Relaxed structures: ZrNbAlC

In ZrNbAlC, one Al atom in 8 was replaced by Si, Ge or Sn. All runs used one cell of 32 atoms, in which the atoms and the lattice relaxed.

ZrNbAlC (P-3m1), relaxed in PBEsol:
{"group": "P-3m1", "cell": {"a": 3.191, "c": 14.155}, "sites": [["Al", "2d", "1/3", "2/3", 0.2593], ["C", "1a", 0, 0, 0], ["C", "1b", 0, 0, 0.5], ["Nb", "2d", "1/3", "2/3", 0.5839], ["Zr", "2d", "1/3", "2/3", 0.9089]]}

ZrNbAlC (P-3m1), relaxed in r2SCAN+SOC:
{"group": "P-3m1", "cell": {"a": 3.212, "c": 14.247}, "sites": [["Al", "2d", "1/3", "2/3", 0.7404], ["C", "1a", 0, 0, 0], ["C", "1b", 0, 0, 0.5], ["Nb", "2d", "1/3", "2/3", 0.4157], ["Zr", "2d", "1/3", "2/3", 0.0913]]}

ZrNbAlC (P-3m1), relaxed in HSE06:
{"group": "P-3m1", "cell": {"a": 3.201, "c": 14.193}, "sites": [["Al", "2d", "1/3", "2/3", 0.7401], ["C", "1a", 0, 0, 0], ["C", "1b", 0, 0, 0.5], ["Nb", "2d", "1/3", "2/3", 0.4164], ["Zr", "2d", "1/3", "2/3", 0.0908]]}

ZrNbAlC (P-3m1), relaxed in HSE12:
{"group": "P-3m1", "cell": {"a": 3.196, "c": 14.184}, "sites": [["Al", "2d", "1/3", "2/3", 0.74], ["C", "1a", 0, 0, 0], ["C", "1b", 0, 0, 0.5], ["Nb", "2d", "1/3", "2/3", 0.4163], ["Zr", "2d", "1/3", "2/3", 0.0908]]}

Si substituting for Al in ZrNbAlC (P-3m1), 1 in 8, relaxed in r2SCAN:
{"group": "P3m1", "cell": {"a": 6.429, "c": 14.113}, "sites": [["Al", "1c", "2/3", "1/3", 0.2598], ["Al", "3d", 0.1676, 0.3352, 0.2598], ["Al", "3d", 0.5058, 0.0116, 0.7407], ["C", "1b", "1/3", "2/3", 0.503], ["C", "1b", "1/3", "2/3", 0.9968], ["C", "3d", 0.3315, 0.1657, 0.5015], ["C", "3d", 0.3321, 0.166, 0.9984], ["Nb", "1a", 0, 0, 0.4169], ["Nb", "1c", "2/3", "1/3", 0.5845], ["Nb", "3d", 0.0011, 0.5006, 0.4177], ["Nb", "3d", 0.1653, 0.3307, 0.5882], ["Si", "1a", 0, 0, 0.7392], ["Zr", "1a", 0, 0, 0.0901], ["Zr", "1c", "2/3", "1/3", 0.908], ["Zr", "3d", 0.0011, 0.5006, 0.0897], ["Zr", "3d", 0.1659, 0.3317, 0.9046]]}

Si substituting for Al in ZrNbAlC (P-3m1), 1 in 8, relaxed in PBEsol:
{"group": "P3m1", "cell": {"a": 6.38, "c": 14.037}, "sites": [["Al", "1c", "2/3", "1/3", 0.2596], ["Al", "3d", 0.1676, 0.3351, 0.2595], ["Al", "3d", 0.505, 0.01, 0.741], ["C", "1b", "1/3", "2/3", 0.5031], ["C", "1b", "1/3", "2/3", 0.9969], ["C", "3d", 0.3318, 0.1659, 0.5015], ["C", "3d", 0.3321, 0.1661, 0.9984], ["Nb", "1a", 0, 0, 0.4171], ["Nb", "1c", "2/3", "1/3", 0.5845], ["Nb", "3d", 0.0012, 0.5006, 0.4178], ["Nb", "3d", 0.1653, 0.3306, 0.5879], ["Si", "1a", 0, 0, 0.7395], ["Zr", "1a", 0, 0, 0.0899], ["Zr", "1c", "2/3", "1/3", 0.9081], ["Zr", "3d", 0.001, 0.5005, 0.0895], ["Zr", "3d", 0.1658, 0.3316, 0.9048]]}

Si substituting for Al in ZrNbAlC (P-3m1), 1 in 8, relaxed in r2SCAN+SOC:
{"group": "P3m1", "cell": {"a": 6.429, "c": 14.112}, "sites": [["Al", "1c", "2/3", "1/3", 0.2598], ["Al", "3d", 0.1675, 0.3351, 0.2598], ["Al", "3d", 0.5059, 0.0118, 0.7408], ["C", "1b", "1/3", "2/3", 0.503], ["C", "1b", "1/3", "2/3", 0.9968], ["C", "3d", 0.3315, 0.1657, 0.5015], ["C", "3d", 0.3321, 0.166, 0.9984], ["Nb", "1a", 0, 0, 0.4169], ["Nb", "1c", "2/3", "1/3", 0.5845], ["Nb", "3d", 0.0012, 0.5006, 0.4177], ["Nb", "3d", 0.1653, 0.3307, 0.5882], ["Si", "1a", 0, 0, 0.7393], ["Zr", "1a", 0, 0, 0.0901], ["Zr", "1c", "2/3", "1/3", 0.9081], ["Zr", "3d", 0.0012, 0.5006, 0.0897], ["Zr", "3d", 0.1659, 0.3317, 0.9045]]}

Si substituting for Al in ZrNbAlC (P-3m1), 1 in 8, relaxed in HSE06:
{"group": "P3m1", "cell": {"a": 6.401, "c": 14.069}, "sites": [["Al", "1c", "2/3", "1/3", 0.2602], ["Al", "3d", 0.1674, 0.3348, 0.26], ["Al", "3d", 0.5052, 0.0105, 0.7405], ["C", "1b", "1/3", "2/3", 0.503], ["C", "1b", "1/3", "2/3", 0.9969], ["C", "3d", 0.3317, 0.1658, 0.5015], ["C", "3d", 0.3322, 0.1661, 0.9983], ["Nb", "1a", 0, 0, 0.4174], ["Nb", "1c", "2/3", "1/3", 0.5842], ["Nb", "3d", 0.0011, 0.5006, 0.4181], ["Nb", "3d", 0.1653, 0.3306, 0.5876], ["Si", "1a", 0, 0, 0.7389], ["Zr", "1a", 0, 0, 0.0895], ["Zr", "1c", "2/3", "1/3", 0.9082], ["Zr", "3d", 0.0011, 0.5005, 0.0892], ["Zr", "3d", 0.1659, 0.3318, 0.9051]]}

Si substituting for Al in ZrNbAlC (P-3m1), 1 in 8, relaxed in HSE12:
{"group": "P3m1", "cell": {"a": 6.394, "c": 14.056}, "sites": [["Al", "1c", "2/3", "1/3", 0.2603], ["Al", "3d", 0.1674, 0.3348, 0.2601], ["Al", "3d", 0.5052, 0.0105, 0.7405], ["C", "1b", "1/3", "2/3", 0.503], ["C", "1b", "1/3", "2/3", 0.9969], ["C", "3d", 0.3316, 0.1658, 0.5015], ["C", "3d", 0.3322, 0.1661, 0.9984], ["Nb", "1a", 0, 0, 0.4174], ["Nb", "1c", "2/3", "1/3", 0.5842], ["Nb", "3d", 0.0011, 0.5006, 0.4181], ["Nb", "3d", 0.1653, 0.3306, 0.5876], ["Si", "1a", 0, 0, 0.7389], ["Zr", "1a", 0, 0, 0.0895], ["Zr", "1c", "2/3", "1/3", 0.9082], ["Zr", "3d", 0.0011, 0.5005, 0.0892], ["Zr", "3d", 0.1659, 0.3319, 0.9051]]}

Ge substituting for Al in ZrNbAlC (P-3m1), 1 in 8, relaxed in r2SCAN:
{"group": "P3m1", "cell": {"a": 6.433, "c": 14.138}, "sites": [["Al", "1c", "2/3", "1/3", 0.2597], ["Al", "3d", 0.1672, 0.3345, 0.2597], ["Al", "3d", 0.5044, 0.0088, 0.7406], ["C", "1b", "1/3", "2/3", 0.5021], ["C", "1b", "1/3", "2/3", 0.9978], ["C", "3d", 0.3319, 0.1659, 0.5011], ["C", "3d", 0.3323, 0.1662, 0.9987], ["Ge", "1a", 0, 0, 0.7405], ["Nb", "1a", 0, 0, 0.4166], ["Nb", "1c", "2/3", "1/3", 0.5845], ["Nb", "3d", 0.0008, 0.5004, 0.4172], ["Nb", "3d", 0.166, 0.3319, 0.5869], ["Zr", "1a", 0, 0, 0.0904], ["Zr", "1c", "2/3", "1/3", 0.9082], ["Zr", "3d", 0.0007, 0.5004, 0.0902], ["Zr", "3d", 0.1665, 0.3329, 0.9059]]}

Ge substituting for Al in ZrNbAlC (P-3m1), 1 in 8, relaxed in PBEsol:
{"group": "P3m1", "cell": {"a": 6.386, "c": 14.059}, "sites": [["Al", "1c", "2/3", "1/3", 0.2596], ["Al", "3d", 0.167, 0.3339, 0.2594], ["Al", "3d", 0.5039, 0.0078, 0.7408], ["C", "1b", "1/3", "2/3", 0.5021], ["C", "1b", "1/3", "2/3", 0.9979], ["C", "3d", 0.3322, 0.1661, 0.501], ["C", "3d", 0.3324, 0.1662, 0.9987], ["Ge", "1a", 0, 0, 0.7406], ["Nb", "1a", 0, 0, 0.417], ["Nb", "1c", "2/3", "1/3", 0.5842], ["Nb", "3d", 0.0009, 0.5004, 0.4174], ["Nb", "3d", 0.1659, 0.3318, 0.5866], ["Zr", "1a", 0, 0, 0.0901], ["Zr", "1c", "2/3", "1/3", 0.9083], ["Zr", "3d", 0.0007, 0.5003, 0.09], ["Zr", "3d", 0.1664, 0.3327, 0.9061]]}

Ge substituting for Al in ZrNbAlC (P-3m1), 1 in 8, relaxed in r2SCAN+SOC:
{"group": "P3m1", "cell": {"a": 6.434, "c": 14.137}, "sites": [["Al", "1c", "2/3", "1/3", 0.2597], ["Al", "3d", 0.1672, 0.3344, 0.2597], ["Al", "3d", 0.5044, 0.0089, 0.7406], ["C", "1b", "1/3", "2/3", 0.5021], ["C", "1b", "1/3", "2/3", 0.9978], ["C", "3d", 0.3319, 0.1659, 0.5011], ["C", "3d", 0.3323, 0.1661, 0.9987], ["Ge", "1a", 0, 0, 0.7406], ["Nb", "1a", 0, 0, 0.4166], ["Nb", "1c", "2/3", "1/3", 0.5844], ["Nb", "3d", 0.0008, 0.5004, 0.4172], ["Nb", "3d", 0.166, 0.3319, 0.5869], ["Zr", "1a", 0, 0, 0.0904], ["Zr", "1c", "2/3", "1/3", 0.9082], ["Zr", "3d", 0.0007, 0.5004, 0.0902], ["Zr", "3d", 0.1665, 0.3329, 0.9059]]}

Ge substituting for Al in ZrNbAlC (P-3m1), 1 in 8, relaxed in HSE06:
{"group": "P3m1", "cell": {"a": 6.404, "c": 14.097}, "sites": [["Al", "1c", "2/3", "1/3", 0.2601], ["Al", "3d", 0.1666, 0.3331, 0.2599], ["Al", "3d", 0.504, 0.0081, 0.7403], ["C", "1b", "1/3", "2/3", 0.5021], ["C", "1b", "1/3", "2/3", 0.9979], ["C", "3d", 0.3321, 0.166, 0.501], ["C", "3d", 0.3325, 0.1663, 0.9987], ["Ge", "1a", 0, 0, 0.7402], ["Nb", "1a", 0, 0, 0.4172], ["Nb", "1c", "2/3", "1/3", 0.584], ["Nb", "3d", 0.0008, 0.5004, 0.4176], ["Nb", "3d", 0.1659, 0.3319, 0.5864], ["Zr", "1a", 0, 0, 0.0897], ["Zr", "1c", "2/3", "1/3", 0.9085], ["Zr", "3d", 0.0007, 0.5004, 0.0898], ["Zr", "3d", 0.1665, 0.333, 0.9064]]}

Ge substituting for Al in ZrNbAlC (P-3m1), 1 in 8, relaxed in HSE12:
{"group": "P3m1", "cell": {"a": 6.397, "c": 14.084}, "sites": [["Al", "1c", "2/3", "1/3", 0.2602], ["Al", "3d", 0.1664, 0.3329, 0.26], ["Al", "3d", 0.5041, 0.0082, 0.7403], ["C", "1b", "1/3", "2/3", 0.502], ["C", "1b", "1/3", "2/3", 0.9979], ["C", "3d", 0.3321, 0.166, 0.501], ["C", "3d", 0.3325, 0.1663, 0.9987], ["Ge", "1a", 0, 0, 0.7401], ["Nb", "1a", 0, 0, 0.4172], ["Nb", "1c", "2/3", "1/3", 0.5841], ["Nb", "3d", 0.0008, 0.5004, 0.4175], ["Nb", "3d", 0.1659, 0.3319, 0.5864], ["Zr", "1a", 0, 0, 0.0897], ["Zr", "1c", "2/3", "1/3", 0.9085], ["Zr", "3d", 0.0007, 0.5004, 0.0898], ["Zr", "3d", 0.1665, 0.333, 0.9064]]}

Sn substituting for Al in ZrNbAlC (P-3m1), 1 in 8, relaxed in r2SCAN:
{"group": "P3m1", "cell": {"a": 6.441, "c": 14.27}, "sites": [["Al", "1c", "2/3", "1/3", 0.2597], ["Al", "3d", 0.1663, 0.3327, 0.2596], ["Al", "3d", 0.5, 0.0001, 0.7399], ["C", "1b", "1/3", "2/3", 0.0018], ["C", "1b", "1/3", "2/3", 0.4985], ["C", "3d", 0.3334, 0.1667, 0.4989], ["C", "3d", 0.3334, 0.1667, 0.0007], ["Nb", "1a", 0, 0, 0.4152], ["Nb", "1c", "2/3", "1/3", 0.5833], ["Nb", "3d", 0.1675, 0.335, 0.5826], ["Nb", "3d", 0.5001, 0.0002, 0.4152], ["Sn", "1a", 0, 0, 0.7418], ["Zr", "1a", 0, 0, 0.0916], ["Zr", "1c", "2/3", "1/3", 0.9094], ["Zr", "3d", 0.1679, 0.3357, 0.9107], ["Zr", "3d", 0.5003, 0.0005, 0.0921]]}

Sn substituting for Al in ZrNbAlC (P-3m1), 1 in 8, relaxed in PBEsol:
{"group": "P3m1", "cell": {"a": 6.394, "c": 14.187}, "sites": [["Al", "1c", "2/3", "1/3", 0.2595], ["Al", "3d", 0.1664, 0.3329, 0.2593], ["Al", "3d", 0.5003, 0.0007, 0.7402], ["C", "1b", "1/3", "2/3", 0.0017], ["C", "1b", "1/3", "2/3", 0.4985], ["C", "3d", 0.3334, 0.1667, 0.4989], ["C", "3d", 0.3334, 0.1667, 0.0007], ["Nb", "1a", 0, 0, 0.4155], ["Nb", "1c", "2/3", "1/3", 0.5829], ["Nb", "3d", 0.1674, 0.3348, 0.5824], ["Nb", "3d", 0.5001, 0.0002, 0.4155], ["Sn", "1a", 0, 0, 0.742], ["Zr", "1a", 0, 0, 0.0914], ["Zr", "1c", "2/3", "1/3", 0.9096], ["Zr", "3d", 0.1678, 0.3356, 0.9108], ["Zr", "3d", 0.5002, 0.0005, 0.0918]]}

Sn substituting for Al in ZrNbAlC (P-3m1), 1 in 8, relaxed in r2SCAN+SOC:
{"group": "P3m1", "cell": {"a": 6.441, "c": 14.268}, "sites": [["Al", "1c", "2/3", "1/3", 0.2597], ["Al", "3d", 0.1663, 0.3326, 0.2596], ["Al", "3d", 0.5001, 0.0002, 0.74], ["C", "1b", "1/3", "2/3", 0.0017], ["C", "1b", "1/3", "2/3", 0.4985], ["C", "3d", 0.3334, 0.1667, 0.4989], ["C", "3d", 0.3334, 0.1667, 0.0006], ["Nb", "1a", 0, 0, 0.4153], ["Nb", "1c", "2/3", "1/3", 0.5833], ["Nb", "3d", 0.1675, 0.335, 0.5826], ["Nb", "3d", 0.5001, 0.0002, 0.4152], ["Sn", "1a", 0, 0, 0.7418], ["Zr", "1a", 0, 0, 0.0916], ["Zr", "1c", "2/3", "1/3", 0.9094], ["Zr", "3d", 0.1679, 0.3357, 0.9106], ["Zr", "3d", 0.5003, 0.0005, 0.0921]]}

Sn substituting for Al in ZrNbAlC (P-3m1), 1 in 8, relaxed in HSE06:
{"group": "P3m1", "cell": {"a": 6.414, "c": 14.222}, "sites": [["Al", "1c", "2/3", "1/3", 0.2601], ["Al", "3d", 0.1662, 0.3324, 0.2599], ["Al", "3d", 0.5005, 0.001, 0.7397], ["C", "1b", "1/3", "2/3", 0.0016], ["C", "1b", "1/3", "2/3", 0.4986], ["C", "3d", 0.3334, 0.1667, 0.4988], ["C", "3d", 0.3335, 0.1667, 0.0007], ["Nb", "1a", 0, 0, 0.4158], ["Nb", "1c", "2/3", "1/3", 0.5827], ["Nb", "3d", 0.1674, 0.3348, 0.5822], ["Nb", "3d", 0.5001, 0.0002, 0.4157], ["Sn", "1a", 0, 0, 0.7415], ["Zr", "1a", 0, 0, 0.0911], ["Zr", "1c", "2/3", "1/3", 0.9099], ["Zr", "3d", 0.1678, 0.3356, 0.911], ["Zr", "3d", 0.5002, 0.0004, 0.0916]]}

Sn substituting for Al in ZrNbAlC (P-3m1), 1 in 8, relaxed in HSE12:
{"group": "P3m1", "cell": {"a": 6.407, "c": 14.208}, "sites": [["Al", "1c", "2/3", "1/3", 0.2602], ["Al", "3d", 0.1662, 0.3324, 0.26], ["Al", "3d", 0.5005, 0.001, 0.7396], ["C", "1b", "1/3", "2/3", 0.0016], ["C", "1b", "1/3", "2/3", 0.4986], ["C", "3d", 0.3334, 0.1667, 0.4989], ["C", "3d", 0.3335, 0.1667, 0.0007], ["Nb", "1a", 0, 0, 0.4158], ["Nb", "1c", "2/3", "1/3", 0.5827], ["Nb", "3d", 0.1674, 0.3348, 0.5822], ["Nb", "3d", 0.5001, 0.0002, 0.4157], ["Sn", "1a", 0, 0, 0.7414], ["Zr", "1a", 0, 0, 0.0911], ["Zr", "1c", "2/3", "1/3", 0.9099], ["Zr", "3d", 0.1678, 0.3356, 0.911], ["Zr", "3d", 0.5002, 0.0004, 0.0916]]}
